Relaxed structures from a DFT study of randomly placed H atoms on C sites in WC (P-6m2); 2.9 per 100 lattice sites, or 6% of the C sites

They can include metastable forms, forms that only their symmetry keeps from distorting, and reference structures, such as a clean host or a free molecule. Many lattices were held, and may come from another functional. Learned potentials proposed many of the starting structures, and made any amorphous part.

A periodic cell (96 C, 6 H and 102 W atoms), relaxed in PBEsol with the lattice free:
204
Lattice="8.6719 -0.0015 -8.5049 5.7797 10.024 5.6701 7.2246 -7.5158 8.5015" pbc="T T T"
W 8.676 0.008 -8.479
W 5.786 0.003 -5.663
W 8.671 0.002 -5.672
W 10.112 2.503 -5.644
W 11.564 5.023 -5.63
C 11.566 -3.346 -4.267
C 10.126 -0.826 -4.259
C 8.67 1.666 -4.255
C 10.123 4.185 -4.251
C 7.222 -0.838 -4.249
C 11.544 1.672 -4.245
W 10.14 -2.477 -2.869
W 13.011 -2.524 -2.868
W 11.557 0.01 -2.851
W 5.783 0.005 -2.829
W 8.671 -0.001 -2.832
W 7.227 2.497 -2.845
W 10.101 2.519 -2.821
W 12.996 2.495 -2.822
W 11.56 5.011 -2.821
W 13.008 7.516 -2.806
C 11.552 -3.32 -1.432
C 14.438 -3.327 -1.437
C 4.338 -0.827 -1.416
C 7.239 -0.845 -1.42
C 10.12 -0.833 -1.425
C 14.435 1.639 -1.416
C 5.79 1.689 -1.414
C 8.651 1.687 -1.413
C 11.55 1.653 -1.41
C 10.091 4.181 -1.407
C 13 4.169 -1.409
C 11.568 6.678 -1.409
C 14.45 6.678 -1.415
C 13.006 9.194 -1.421
H 12.889 -0.751 -1.325
H 7.264 4.119 -1.339
W 11.552 -5.004 -0.04
W 14.453 -5.009 -0.012
W 7.238 -2.491 0.024
W 10.114 -2.484 -0.021
W 13.005 -2.493 -0.026
W 15.888 -2.502 -0.04
W 2.889 0.01 -0.006
W 5.779 0.009 -0.004
W 8.668 0.001 0.001
W 11.538 0.004 0.03
W 14.449 -0.013 0.027
W 4.332 2.526 0
W 7.22 2.501 0.031
W 10.102 2.514 0.01
W 13 2.488 0.006
W 15.892 2.494 -0.003
W 5.774 5.022 0.038
W 8.674 5.022 0.038
W 11.562 5.01 0.005
W 14.453 5.008 -0.003
W 10.121 7.52 0.013
W 13.016 7.522 0.005
W 15.896 7.519 -0.007
H 11.423 -3.457 1.303
C 12.986 -5.824 1.411
C 15.916 -5.824 1.41
C 5.785 -3.335 1.414
C 8.696 -3.335 1.401
C 14.457 -3.333 1.411
C 12.995 -0.862 1.412
C 15.912 -0.856 1.414
C 1.448 -0.822 1.417
C 4.33 -0.828 1.409
C 7.216 -0.83 1.416
C 10.112 -0.846 1.42
C 2.87 1.699 1.414
C 5.769 1.677 1.423
C 8.661 1.666 1.427
C 11.548 1.671 1.427
C 14.453 1.654 1.418
C 17.344 1.668 1.411
C 4.302 4.195 1.422
C 7.22 4.181 1.42
C 10.119 4.186 1.425
C 13.012 4.164 1.417
C 15.9 4.167 1.408
C 8.677 6.689 1.428
C 11.57 6.691 1.422
C 14.462 6.681 1.428
C 10.122 9.193 1.42
H 17.298 -3.325 1.488
W 8.685 -5.002 2.83
W 11.564 -5.006 2.843
W 14.455 -4.998 2.831
W 4.337 -2.5 2.821
W 7.231 -2.504 2.824
W 10.114 -2.494 2.846
W 13.032 -2.501 2.847
W 2.891 0.01 2.824
W 5.769 0.004 2.827
W 8.666 0.003 2.837
W 11.562 -0.006 2.842
W 14.454 -0.008 2.832
W 17.358 -0.003 2.832
W 4.317 2.518 2.839
W 7.218 2.512 2.845
W 10.113 2.509 2.845
W 13.007 2.498 2.84
W 15.902 2.498 2.832
W 18.784 2.508 2.801
W 5.778 5.014 2.848
W 8.668 5.016 2.848
W 11.576 5.017 2.837
W 14.457 4.993 2.814
W 17.337 5.018 2.819
W 7.218 7.528 2.844
W 10.123 7.523 2.842
W 13.018 7.525 2.819
W 15.9 -2.499 2.862
C 10.127 -5.843 4.247
C 13.011 -5.844 4.248
C 5.781 -3.348 4.242
C 8.673 -3.328 4.241
C 11.566 -3.326 4.232
C 7.221 -0.826 4.247
C 14.461 1.666 4.248
C 17.367 1.675 4.249
H 20.262 1.656 4.177
C 15.898 4.176 4.241
C 18.792 4.156 4.241
C 14.458 -3.336 4.268
C 4.33 -0.836 4.255
C 10.114 -0.832 4.25
C 13.012 -0.836 4.25
C 15.908 -0.832 4.253
C 18.816 -0.815 4.255
C 5.773 1.673 4.252
C 8.666 1.672 4.254
C 11.565 1.669 4.255
C 4.333 4.184 4.263
C 7.221 4.181 4.261
C 10.123 4.183 4.254
C 13.025 4.178 4.25
H 14.427 6.406 4.254
C 5.764 6.702 4.256
C 8.673 6.692 4.254
C 11.596 6.69 4.255
C 7.205 9.201 4.251
W 13.004 -2.497 5.644
W 5.777 -0.002 5.638
W 10.118 -7.512 5.666
W 5.784 -5.024 5.653
W 8.674 -5.002 5.66
W 11.572 -4.995 5.662
W 7.219 -2.5 5.655
W 10.119 -2.505 5.663
W 15.907 -2.493 5.652
W 8.666 0 5.663
W 11.564 0.001 5.67
W 14.458 -0.007 5.668
W 17.358 0.009 5.679
W 7.218 2.503 5.675
W 10.116 2.506 5.668
W 13.012 2.503 5.665
W 15.904 2.505 5.666
W 18.781 2.518 5.698
W 5.777 5.013 5.675
W 8.672 5.015 5.67
W 11.578 5.018 5.665
W 14.463 4.996 5.679
W 7.217 7.529 5.668
W 10.12 7.522 5.664
C 7.219 -5.867 7.079
C 10.116 -5.841 7.078
C 8.67 -3.337 7.077
C 11.591 -3.322 7.082
C 13.016 -0.856 7.085
C 7.19 -0.835 7.081
C 10.121 -0.836 7.081
C 15.899 -0.85 7.089
C 8.667 1.663 7.086
C 11.564 1.666 7.081
C 14.46 1.668 7.085
C 17.344 1.675 7.09
C 7.223 4.168 7.085
C 10.121 4.176 7.082
C 13.018 4.171 7.086
C 15.915 4.189 7.082
C 8.667 6.688 7.084
W 8.665 -5.007 8.464
W 10.113 -2.5 8.468
W 8.67 -0.013 8.493
W 11.563 0.003 8.496
W 14.454 -0.005 8.499
W 10.119 2.502 8.492
W 13.01 2.503 8.492
W 15.902 2.509 8.5
W 8.671 5.01 8.493
W 11.566 5.01 8.493
C 10.114 -0.862 9.916
C 12.996 -0.836 9.922
C 11.562 1.67 9.919
C 14.458 1.674 9.916
C 10.11 4.174 9.912
C 13.021 4.179 9.912
W 11.56 -0.003 11.305
W 13.014 2.514 11.303

A periodic cell (96 C, 6 H and 102 W atoms), relaxed in PBEsol with the lattice free:
204
Lattice="-5.7922 10.0159 -2.8368 -5.7858 0.003 11.3452 10.1202 7.5021 5.6721" pbc="T T T"
H -4.382 9.231 -1.494
W -1.451 2.501 0.032
W -2.895 4.99 0.006
W -4.336 7.499 0.034
W -1.458 7.507 0.009
W -5.802 10.021 0.028
W -2.897 10.008 0.027
W -1.46 12.507 -0.006
C 0.002 1.653 1.422
C -1.446 4.165 1.424
C 1.447 4.163 1.42
C -2.902 6.661 1.423
C -0.006 6.674 1.424
C -7.24 9.181 1.423
C -4.346 9.168 1.411
C -1.452 9.179 1.417
C 1.439 9.181 1.421
C -2.899 11.68 1.436
C -0.001 11.688 1.418
C 1.442 14.19 1.419
W -1.457 2.501 2.848
W 1.448 2.486 2.834
W -2.896 5.004 2.839
W -0.002 5.003 2.84
W 2.892 5.002 2.838
W -4.345 7.51 2.84
W -1.449 7.51 2.845
W 1.444 7.509 2.839
W 4.349 7.511 2.844
W -5.782 10.017 2.84
W -2.898 10.001 2.819
W -0.012 10.02 2.831
W 2.888 10.018 2.831
W -1.445 12.519 2.808
W 1.444 12.519 2.831
W 4.336 12.513 2.83
W 2.898 15.024 2.83
H 7.23 9.157 4.167
C -0.031 11.696 4.249
C 1.438 14.189 4.249
C -2.9 1.672 4.263
C -0.011 1.67 4.257
C -4.341 4.176 4.259
C -1.452 4.175 4.258
C 1.438 4.163 4.254
C 4.347 4.171 4.251
C -5.782 6.681 4.267
C -2.891 6.686 4.257
C -0.005 6.679 4.255
C 2.896 6.673 4.257
C 5.803 6.693 4.259
C -7.239 9.183 4.25
C -4.317 9.198 4.255
C -1.463 9.198 4.258
C 1.449 9.181 4.253
C 4.353 9.181 4.255
C -5.777 11.684 4.259
H -2.912 11.68 4.265
C 2.889 11.687 4.254
C 5.794 11.659 4.254
C -1.465 14.164 4.253
C 4.356 14.195 4.253
C 2.902 16.682 4.257
W -7.252 7.517 5.646
W -4.332 7.511 5.648
W 2.89 10.013 5.646
W 1.43 12.522 5.637
W 4.339 12.511 5.639
W -2.894 0.001 5.675
W -4.34 2.508 5.684
W -1.451 2.504 5.681
W 1.433 2.501 5.659
W -5.785 5.005 5.653
W -2.901 5.015 5.674
W -0.003 5.008 5.671
W 2.89 4.992 5.669
W 5.784 5.005 5.676
W -1.446 7.513 5.671
W 1.445 7.51 5.667
W 4.346 7.513 5.678
W 7.23 7.506 5.707
W -8.688 10.014 5.667
W -5.781 10.005 5.679
W -2.896 10.005 5.707
W -0.002 10.026 5.666
W 5.763 10.015 5.711
W -4.357 12.518 5.705
W -1.449 12.517 5.7
W -0.011 15.014 5.671
W 2.896 15.008 5.67
H -5.871 6.707 7.021
H 2.873 11.722 6.994
C -2.894 1.675 7.097
C 1.444 4.14 7.092
C -4.351 4.196 7.095
C -1.447 4.173 7.092
C -2.919 6.687 7.094
C -0.001 6.675 7.093
C 2.896 6.675 7.087
C 5.786 6.668 7.095
C -4.348 9.149 7.096
C -10.137 9.186 7.092
C -7.227 9.162 7.091
C -1.453 9.178 7.091
C 1.461 9.196 7.089
C 4.313 9.197 7.096
C 7.219 9.174 7.093
C -5.797 11.679 7.097
C -2.902 11.681 7.089
C 0.018 11.692 7.092
C 5.748 11.679 7.097
C 4.327 14.147 7.096
C -1.456 14.182 7.094
C 1.445 14.166 7.088
W -4.341 2.507 8.51
W -1.446 2.504 8.513
W -5.782 5.007 8.547
W -2.892 5.018 8.513
W 0 5.001 8.483
W 2.88 4.994 8.51
W -7.252 7.514 8.54
W -4.336 7.507 8.545
W -1.457 7.515 8.482
W 1.452 7.505 8.475
W 4.333 7.503 8.512
W 7.227 7.506 8.517
W -8.685 10.007 8.477
W -5.792 9.996 8.517
W -2.897 10.012 8.517
W 0.005 10.005 8.511
W 2.889 10 8.542
W 5.771 10.009 8.519
W -7.244 12.512 8.508
W -4.347 12.509 8.514
W -1.455 12.512 8.512
W 1.434 12.518 8.523
W 4.34 12.513 8.534
W -0.013 15.017 8.503
W 2.885 15.003 8.508
H -0.025 6.706 9.84
C -5.817 1.679 9.927
C -2.891 1.665 9.926
C -7.237 4.147 9.932
C -4.341 4.166 9.934
C -1.436 4.19 9.933
C 1.419 4.182 9.933
C -8.698 6.693 9.93
C -5.791 6.677 9.929
C -2.87 6.689 9.933
C 2.866 6.67 9.928
C 5.776 6.668 9.925
C 1.438 9.14 9.929
C -7.27 9.18 9.931
C -4.341 9.177 9.934
C -1.443 9.161 9.927
C 4.329 9.166 9.932
C -8.694 11.653 9.927
C -5.797 11.675 9.928
C -2.9 11.677 9.929
C -0.004 11.683 9.928
C 2.89 11.67 9.915
C -4.352 14.176 9.929
C -1.458 14.185 9.927
C 1.427 14.183 9.925
C -0.016 16.69 9.923
W -4.342 2.489 11.345
W 2.879 5.003 11.349
W 4.332 7.503 11.338
W -5.794 10.013 11.344
W -2.898 10.014 11.345
W -0.002 10 11.344
W 2.887 10.012 11.345
W -4.345 12.515 11.345
W -1.451 12.516 11.343
W 1.452 12.515 11.343
W -2.903 15.021 11.347
W -0.013 15.023 11.337
W -5.787 5.007 11.355
W -2.886 5.009 11.354
W -0.002 4.994 11.377
W -4.347 7.508 11.355
W -1.457 7.516 11.364
W 1.451 7.509 11.366
C -0.004 6.671 12.75
C -1.446 4.159 12.77
C -2.894 6.682 12.769
C 2.887 6.672 12.765
C -1.457 9.184 12.765
C 1.449 9.181 12.769
C 4.338 9.184 12.762
C -2.897 11.687 12.76
C -0.005 11.68 12.758
C 2.916 11.701 12.763
C -1.449 14.187 12.762
C 1.452 14.179 12.763
W 0 5.011 14.19
W 1.443 7.504 14.156
W 4.328 7.512 14.176
W -0.015 10.017 14.155
W 2.895 10.01 14.15
W 1.453 12.506 14.185
W -0.003 15.015 14.154
C 2.868 6.698 15.598
W 4.316 7.518 16.987

A periodic cell (96 C, 6 H and 102 W atoms), relaxed in PBEsol with the lattice free:
204
Lattice="-7.2285 7.5108 5.6757 -10.1204 -7.5099 -2.8398 1.4463 -7.5049 11.3441" pbc="T T T"
C -10.102 -5.834 -1.431
H -7.248 -5.831 -1.219
W -10.097 -7.495 -0.033
W -11.552 -5.024 0.011
W -8.676 -5.01 0.033
W -5.783 -5.011 0.041
W -7.228 -2.522 -0.002
W -4.337 -2.511 -0.009
C -8.69 -8.341 1.422
C -10.129 -5.856 1.421
C -7.236 -5.837 1.431
C -14.47 -3.352 1.421
C -11.566 -3.347 1.419
C -8.681 -3.339 1.421
C -5.771 -3.341 1.419
C -2.886 -3.339 1.416
C -10.115 -0.834 1.414
C -7.229 -0.848 1.408
C -4.327 -0.831 1.402
C -1.454 -0.811 1.412
H -2.703 1.652 1.481
W -8.691 -10.011 2.84
W -7.232 -7.5 2.85
W -11.57 -5.021 2.807
W -5.786 -5.005 2.849
W -2.887 -4.996 2.836
W -13.014 -2.505 2.806
W -10.123 -2.5 2.801
W -7.232 -2.504 2.844
W -4.33 -2.497 2.833
W -1.455 -2.482 2.8
W -14.458 -0.006 2.796
W -11.576 -0.01 2.835
W -8.665 0.003 2.832
W -5.774 -0.021 2.803
W -2.902 -0.006 2.824
W -7.228 2.504 2.81
W -4.345 2.491 2.842
W -10.116 -7.504 2.872
W -8.684 -5 2.851
H -11.582 -3.358 4.141
C -11.58 -8.325 4.25
C -15.88 -0.812 4.247
H -1.281 -0.754 4.162
H -5.78 1.502 4.162
C -2.901 1.644 4.247
C -10.14 -10.843 4.256
C -8.681 -8.333 4.258
C -5.784 -8.337 4.254
C -12.993 -5.798 4.258
C -10.139 -5.815 4.262
C -7.233 -5.832 4.265
C -4.33 -5.83 4.256
C -14.422 -3.325 4.256
C -8.702 -3.322 4.257
C -5.785 -3.328 4.253
C -2.881 -3.306 4.254
C -0.019 -3.323 4.25
C -10.128 -0.852 4.254
C -13.025 -0.836 4.256
C -7.214 -0.819 4.251
C -4.332 -0.816 4.253
C -11.591 1.668 4.254
C -8.655 1.672 4.255
C -7.223 4.148 4.256
C -10.119 4.167 4.253
W -14.45 -4.986 5.647
W -8.682 -10.007 5.681
W -5.784 -10.011 5.671
W -10.13 -7.504 5.683
W -7.231 -7.504 5.68
W -4.335 -7.504 5.675
W -11.57 -4.993 5.715
W -8.687 -4.993 5.68
W -5.785 -4.998 5.676
W -2.89 -4.995 5.667
W -15.913 -2.497 5.674
W -13.015 -2.494 5.708
W -10.121 -2.491 5.712
W -7.229 -2.496 5.673
W -4.332 -2.49 5.67
W -1.454 -2.484 5.699
W -14.462 0.005 5.713
W -11.577 -0.003 5.676
W -8.664 0.012 5.664
W -5.782 0.013 5.667
W -2.917 0.013 5.694
W -10.123 2.502 5.67
W -7.233 2.517 5.687
W -4.312 2.525 5.686
W -8.675 5.014 5.664
W -5.78 4.998 5.665
C -8.677 -13.338 7.088
C -10.125 -10.848 7.087
C -7.238 -10.849 7.087
C -11.577 -8.34 7.093
C -8.68 -8.341 7.092
C -5.784 -8.347 7.09
C -13.039 -5.832 7.092
C -10.133 -5.84 7.096
C -7.235 -5.834 7.09
C -4.339 -5.835 7.089
C -1.45 -5.829 7.087
C -14.476 -3.343 7.092
C -11.57 -3.328 7.098
C -8.675 -3.322 7.095
C -5.781 -3.33 7.09
C -2.889 -3.333 7.089
C -13.03 -0.837 7.1
C -10.108 -0.821 7.094
C -7.213 -0.83 7.087
C -4.352 -0.819 7.087
C -11.565 1.673 7.098
C -8.672 1.697 7.09
C -5.776 1.688 7.081
C -7.248 4.174 7.089
W -10.118 -12.52 8.489
W -7.221 -12.52 8.469
W -11.57 -10.021 8.504
W -8.677 -10.018 8.509
W -5.782 -10.027 8.507
W -13.026 -7.502 8.506
W -10.125 -7.511 8.509
W -7.229 -7.51 8.507
W -4.338 -7.51 8.5
W -1.446 -7.503 8.504
W -14.46 -4.995 8.539
W -11.569 -4.997 8.516
W -8.677 -5.001 8.517
W -5.786 -5.001 8.506
W -2.893 -5.003 8.5
W -0.006 -5.005 8.509
W -13.012 -2.499 8.52
W -10.12 -2.493 8.52
W -7.224 -2.493 8.508
W -4.339 -2.492 8.511
W -1.453 -2.491 8.513
W -11.564 0.007 8.525
W -8.659 0.021 8.513
W -5.785 0.014 8.483
W -2.903 0.016 8.517
W -7.227 2.523 8.494
C -10.126 -10.875 9.922
C -7.224 -10.876 9.924
C -4.345 -10.879 9.922
C -8.675 -8.354 9.925
C -5.781 -8.352 9.922
C -2.892 -8.352 9.922
C -11.574 -8.349 9.925
C -13.013 -5.832 9.924
C -10.121 -5.841 9.926
C -7.23 -5.84 9.925
C -4.341 -5.835 9.92
C -1.453 -5.837 9.934
C -14.461 -3.327 9.931
C -11.563 -3.332 9.935
C -8.67 -3.329 9.927
C -5.783 -3.331 9.925
C -2.902 -3.331 9.924
C -10.113 -0.821 9.93
C -7.21 -0.806 9.924
C -4.361 -0.808 9.923
C -8.649 1.69 9.928
H -5.807 1.682 10.012
W -11.565 -10.029 11.332
W -8.679 -10.02 11.334
W -13.015 -7.509 11.337
W -10.122 -7.514 11.331
W -7.227 -7.512 11.338
W -4.333 -7.507 11.331
W -1.449 -7.517 11.316
W -14.459 -5.005 11.343
W -11.567 -5.009 11.34
W -8.672 -5.006 11.347
W -5.78 -5.006 11.339
W -2.907 -5 11.317
W -10.116 -2.496 11.35
W -7.228 -2.496 11.342
W -4.34 -2.5 11.339
W -8.662 0.015 11.345
W -5.783 0.002 11.371
W -7.236 2.52 11.368
C -14.457 -8.352 12.753
C -11.58 -8.358 12.753
C -13.012 -5.843 12.753
C -10.117 -5.841 12.763
C -7.226 -5.835 12.759
C -4.317 -5.84 12.763
C -2.886 -3.364 12.759
C -11.56 -3.34 12.761
C -8.672 -3.336 12.761
C -5.788 -3.339 12.758
C -10.113 -0.827 12.765
C -7.228 -0.833 12.767
C -4.343 -0.846 12.764
C -5.788 1.677 12.764
W -11.568 -5.014 14.143
W -15.899 -7.5 14.169
W -8.674 -5.006 14.182
W -10.12 -2.505 14.181
W -7.227 -2.503 14.177
W -4.338 -2.517 14.174
W -5.782 0.005 14.175
C -7.228 -0.835 15.593
